Relaxed structures: amorphous Ti85Bi10W5 oxide

A learned potential made each cell by melting and quenching, and DFT then relaxed it at 0 K.

A cell of the glass, with its volume free (Bi4O67Ti29W), relaxed in r2SCAN+rVV10:
101
Lattice="10.6877 0 0 0 10.6877 0 0 0 10.6877" pbc="T T T"
O 10.1 4.947 0.306
Ti 5.069 9.108 0.295
O 6.738 8.315 0.38
O 7.926 0.81 0.632
Ti 2.325 7.562 0.853
Ti 4.779 2.77 1.318
O 5.886 4.617 1.311
O 4.006 6.461 1.27
O 8.819 7.108 1.304
O 3.414 9.113 1.252
Ti 1.97 0.638 1.453
O 0.536 7.562 1.468
O 3.761 1.182 1.569
Ti 10.407 5.831 1.848
Ti 9.743 8.836 1.813
O 9.259 2.879 1.917
O 5.763 10.165 1.896
O 0.389 10.119 1.961
O 1.308 2.142 2.095
Ti 7.292 0.559 2.261
O 6.085 2.134 2.428
O 1.102 4.884 2.55
O 3.509 3.658 2.573
Ti 3.541 5.516 2.805
Bi 7.068 5.903 2.813
O 8.261 9.639 2.818
O 2.405 7.047 2.997
O 9.192 5.256 3.12
Ti 4.34 10.393 3.099
O 2.459 10.562 3.29
Ti 1.712 3.336 3.429
Ti 8.941 3.234 3.544
O 10.129 8.376 3.725
O 8.011 1.525 3.781
O 7.156 4.012 3.856
O 4.96 5.901 3.921
Ti 0.894 9.714 3.927
O 4.559 8.798 3.992
O 5.155 0.761 4.34
O 10.611 3.117 4.431
Ti 6.31 2.406 4.489
O 2.617 4.937 4.539
O 7.043 7.573 4.497
Ti 8.419 8.744 4.643
Ti 1.86 6.849 4.78
O 2.189 2.216 4.879
O 0.066 0.214 4.991
O 1.762 8.673 5.064
Ti 5.166 7.597 5.152
O 4.874 3.225 5.376
Ti 0.578 1.794 5.69
O 0.367 6.349 5.692
Ti 4.14 4.859 5.751
O 3.429 6.893 5.795
O 7.671 9.948 5.764
O 7.425 2.616 5.97
O 9.108 7.899 6.252
O 5.609 5.953 6.431
Bi 3.727 0.969 6.48
O 5.222 8.6 6.719
O 9.946 2.264 6.973
O 3.203 4.45 7.205
O 5.751 0.427 7.256
O 1.569 1.486 7.339
Ti 8.362 3.261 7.327
O 7.993 5.086 7.347
W 10.434 7.219 7.3
Ti 6.77 9.566 7.291
O 0.732 8.642 7.55
O 3.032 9.954 7.874
O 1.098 5.997 8.007
Ti 6.636 6.05 7.986
Bi 3.335 7.789 8.072
O 4.321 2.133 8.306
O 7.157 7.841 8.287
O 10.469 0.133 8.64
Ti 0.283 2.201 8.648
O 7.468 2.438 8.654
Ti 3.608 3.71 8.832
O 9.906 3.865 8.752
O 5.098 5.06 8.785
O 7.593 10.512 8.772
O 9.577 6.931 8.909
Ti 5.978 1.205 9.041
Ti 1.517 10.094 8.951
O 1.678 3.466 9.227
Ti 0.681 5.079 9.501
O 5.142 10.381 9.786
Ti 9.026 0.128 9.858
O 4.588 7.548 9.861
O 1.886 8.572 9.893
O 7.077 5.911 9.998
O 9.886 1.841 10.174
Ti 8.076 7.502 10.234
O 1.785 0.633 10.275
O 5.68 2.23 10.498
O 1.861 6.013 10.55
O 3.874 4.105 10.642
Ti 5.11 5.589 10.615
O 9.327 9.19 10.627
Bi 8.463 3.42 10.651

A cell of the glass, with its volume free (Bi4O68Ti28W2), relaxed in r2SCAN+rVV10:
102
Lattice="10.6762 0 0 0 10.6762 0 0 0 10.6762" pbc="T T T"
O 8.148 1.177 0.185
O 7.409 3.763 0.291
Ti 5.578 4.686 0.372
O 5.531 10.482 0.513
Bi 7.711 9.351 0.623
O 6.563 6.075 0.888
O 0.826 2.03 1.156
O 4.593 7.712 1.313
O 3.276 0.723 1.441
O 5.589 2.591 1.35
Ti 3.988 9.328 1.356
Ti 7.474 2.193 1.5
Bi 0.547 4.279 1.549
W 1.284 0.338 1.582
O 4.568 5.05 1.946
O 9.738 7.365 1.933
O 2.216 9.127 1.91
O 10.45 10.152 2.126
O 1.826 6.159 2.196
Ti 0.858 7.766 2.193
Ti 4.976 1.079 2.291
Ti 5.691 6.667 2.379
O 8.685 3.161 2.502
O 6.896 0.741 2.632
O 6.929 8.15 2.556
O 2.458 3.624 2.699
O 4.921 9.918 2.961
O 7.195 5.787 3.422
Ti 8.594 7.14 3.421
O 1.641 0.687 3.519
W 3.208 5.315 3.492
O 8.641 9.194 3.663
O 4.297 1.846 3.768
O 9.727 5.446 3.772
O 4.219 6.837 3.762
Ti 6.712 9.766 3.832
Ti 8.121 4.179 3.901
O 0.628 8.342 3.864
Ti 2.292 2.265 4.13
Ti 10.213 9.924 4.119
O 9.717 1.002 4.373
O 6.621 3.185 4.356
O 0.692 3.104 4.491
O 4.196 4.318 4.598
O 1.861 5.448 4.683
O 7.433 0.074 5.208
O 8.489 7.248 5.242
Ti 5.146 2.763 5.271
Ti 0.105 4.907 5.294
O 5.835 8.97 5.287
O 9.034 3.719 5.44
Ti 10.083 2.117 5.709
O 3.065 2.328 5.852
O 10.106 9.388 6.011
O 3.209 10.244 6.051
O 0.117 6.463 6.185
Bi 3.973 8.204 6.249
O 0.861 1.038 6.376
O 5.608 1.31 6.416
Ti 9.513 7.617 6.671
Ti 6.659 10.145 6.696
O 5.427 3.742 6.938
O 0.275 3.762 6.881
Ti 2.679 0.916 7.03
O 9.199 1.187 7.136
O 7.772 8.72 7.39
O 5.593 6.78 7.483
Ti 10.54 10.41 7.516
O 5.088 9.4 7.64
O 3.208 5.152 7.781
Ti 5.816 2.198 8.085
Ti 5.024 5.151 8.149
O 8.83 6.424 8.057
O 1.649 10.304 8.14
O 0.014 8.385 8.325
O 7.489 2.931 8.426
O 2.729 7.675 8.43
O 6.81 0.489 8.517
O 1.917 2.393 8.536
Ti 0.646 3.745 8.626
Ti 7.151 7.391 8.569
O 4.195 1.06 8.66
O 0.741 5.67 8.651
Ti 8.607 1.362 8.983
O 6.757 5.433 9.156
Ti 2.528 5.997 9.215
O 9.657 10.584 9.159
O 9.772 2.97 9.308
Ti 1.667 8.895 9.345
O 5.045 3.416 9.427
Ti 5.034 10.076 9.385
Ti 8.267 4.385 9.543
Ti 10.121 6.909 9.601
O 6.32 8.601 9.759
O 4.273 5.691 9.982
O 8.564 7.767 10.058
O 3.506 9.392 10.093
Bi 3.173 2.444 10.26
O 1.814 4.318 10.391
O 9.618 5.29 10.466
O 0.995 7.538 10.572
O 1.223 10.369 10.591

A cell of the glass, with its volume free (Bi4O67Ti29W), relaxed in r2SCAN+rVV10:
101
Lattice="10.6258 0 0 0 10.6258 0 0 0 10.6258" pbc="T T T"
O 2.786 10.283 0.201
Ti 5.949 10.27 0.279
O 1.098 5.058 0.676
O 0.865 7.987 0.663
O 8.965 1.343 0.836
Ti 4.842 6.869 0.781
Ti 1.092 9.848 0.79
O 8.972 8.055 0.877
Ti 8.757 9.993 0.927
O 1.128 1.256 1.027
O 7.414 3.746 1.038
Ti 3.187 1.321 1.239
O 3.158 3.329 1.192
O 3.001 6.325 1.274
O 4.857 0.59 1.417
O 6.262 6.214 1.788
O 7.143 9.976 1.819
Ti 2.236 4.607 2.128
O 10.224 9.885 2.139
Ti 7.794 5.213 2.301
O 4.451 8.01 2.302
O 9.465 4.347 2.544
Ti 10.416 7.901 2.512
O 1.867 8.982 2.525
O 0.992 6.463 3.005
O 9.057 6.732 3.033
O 2.933 0.7 3.068
Ti 2.884 7.4 3.053
Bi 9.489 2.045 3.297
O 5.003 2.947 3.332
O 1.297 3.651 3.31
O 3.535 5.419 3.4
Bi 6.395 8.513 3.515
O 7.084 4.575 3.76
Ti 5.178 4.736 4.004
Ti 10.288 5.288 3.959
Ti 1.459 10.129 4.025
Ti 4.44 1.425 4.065
O 5.523 10.426 4.224
O 0.519 0.98 4.259
O 0.05 8.71 4.255
O 3.045 8.096 4.654
O 8.017 1.518 4.831
O 10.012 3.488 4.842
O 5.661 6.64 4.778
O 3.034 2.312 5.028
O 7.704 9.297 5.164
Ti 1.388 3.226 5.282
O 1.131 5.164 5.296
O 9.204 5.829 5.414
Ti 6.889 0.37 5.541
O 4.839 4.431 5.729
O 5.365 1.712 5.805
O 1.999 10.028 5.808
Bi 9.51 8.144 6.08
Ti 5.233 6.343 6.514
Ti 2.8 8.274 6.501
O 0.537 2.168 6.607
Bi 8.671 4.07 6.57
Ti 4.057 2.809 6.663
O 3.315 6.364 6.734
O 2.419 3.836 6.806
O 4.755 8.314 6.814
O 1.106 7.433 6.88
Ti 1.022 0.552 7.014
Ti 1.625 5.594 7.036
O 10.067 10.2 7.048
O 6.789 5.358 7.146
O 7.27 0.184 7.36
O 3.227 1.278 7.405
O 10.477 4.704 7.719
O 2.896 9.241 8.151
O 4.598 3.686 8.316
O 8.736 8.345 8.338
Ti 8.635 10.376 8.371
O 5.436 6.735 8.485
O 1.267 0.68 8.838
Ti 4.592 8.409 8.782
O 7.425 3.551 8.879
Ti 3.244 0.384 8.969
O 9.11 1.481 8.963
Ti 6.265 5.128 8.99
O 2.175 5.317 9.001
O 4.985 10.237 9.182
Ti 0.32 4.497 9.537
O 1.46 3.035 9.592
O 10.513 6.441 9.615
Ti 3.446 3.775 9.768
Ti 8.917 7.297 9.81
O 7.645 6.007 9.865
O 3.395 7.518 9.898
O 3.716 1.895 9.994
O 7.691 9.957 9.995
Ti 0.14 1.641 10.113
O 10.324 10.163 10.23
O 9.749 3.395 10.338
O 6.504 1.476 10.368
W 7.883 2.58 10.368
O 4.817 5.049 10.376
Ti 1.813 6.668 10.436
O 5.652 8.344 10.598

A cell of the glass, with its volume free (Bi4O68Ti28W2), relaxed in r2SCAN+rVV10:
102
Lattice="10.5573 0 0 0 10.5573 0 0 0 10.5573" pbc="T T T"
Ti 4.443 0.982 0.034
O 4.382 9.736 0
O 9.815 4.955 0.072
O 7.535 3.52 0.432
O 7.729 6.187 0.374
O 8.389 9.533 0.441
Ti 1.519 7.856 0.542
O 3.456 7.12 0.576
O 2.9 1.839 0.793
Ti 6.325 4.92 1.144
Ti 9.512 6.271 1.351
Ti 4.338 8.415 1.589
O 0.108 9.177 1.585
Ti 3.044 3.495 1.738
O 4.933 3.838 1.672
O 6.135 9.177 1.723
O 5.187 1.014 1.808
O 0.82 6.54 1.811
O 2.546 8.938 1.896
O 5.693 6.624 1.952
O 1.135 3.722 2.153
Ti 8.915 9.445 2.21
O 8.017 0.604 2.351
O 0.829 1.08 2.379
O 8.408 7.675 2.392
O 7.113 4.637 2.861
O 3.008 5.164 2.87
Ti 1.122 10.014 2.961
W 6.361 0.608 3.092
O 9.638 5.416 3.063
Ti 6.629 7.632 3.149
O 3.322 2.39 3.304
Ti 1.33 5.52 3.313
Ti 0.508 2.597 3.479
O 4.588 8.175 3.468
O 6.458 2.225 3.773
O 9.298 2.861 3.766
O 9.941 9.867 3.885
O 7.196 9.466 4.03
Bi 5.089 4.037 4.066
Ti 8.439 4.429 4.112
O 2.579 9.885 4.181
O 1.53 7.145 4.409
O 5.059 0.125 4.509
O 7.131 6.644 4.61
Ti 3.252 1.112 4.662
O 0.975 4.193 4.72
O 1.35 1.505 4.821
Ti 3.227 8.001 4.757
O 3.758 6.195 5.259
O 4.268 2.519 5.534
Ti 8.9 9.682 5.5
O 6.909 4.072 5.563
O 9.578 7.817 5.578
O 9.211 5.159 5.827
Ti 5.997 9.667 5.895
O 7.569 0.451 6.127
O 4.704 8.308 6.114
Ti 8.081 6.798 6.273
Ti 0.724 7.509 6.332
O 2.234 8.553 6.38
O 7.472 8.566 6.407
O 10.139 2.486 6.49
Ti 0.194 4.194 6.471
O 10.235 10.301 6.521
O 2.913 0.777 6.581
Ti 0.868 1.234 6.682
Ti 4.534 6.417 6.852
O 0.968 5.869 7.097
O 6.361 6.222 7.214
Ti 3.795 2.543 7.292
O 1.96 3.101 7.324
Ti 6.367 4.113 7.292
O 4.444 4.515 7.367
O 5.437 10.407 7.426
O 5.77 2.431 7.684
Ti 7.047 0.929 7.92
O 0.19 8.002 8.012
Bi 3.265 9.562 8.118
O 8.629 6.724 8.192
O 3.664 7.036 8.31
O 1.042 0.726 8.48
O 8.329 2.163 8.459
O 10.188 4.253 8.45
O 7.507 4.523 8.649
O 7.825 10.013 8.668
O 3.622 1.57 8.955
Ti 10.541 6.188 8.961
Ti 7.083 6.456 9.245
Bi 10.101 9.673 9.296
O 6.244 8.068 9.464
Bi 1.561 2.569 9.632
O 1.616 6.29 9.721
W 8.855 3.397 9.751
Ti 3.583 5.868 9.82
O 1.732 9.106 9.833
O 6.178 0.893 9.871
O 5.434 5.476 10.005
Ti 6.723 9.636 10.237
O 10.136 7.476 10.424
O 9.936 2.185 10.49
O 3.004 4.27 10.493
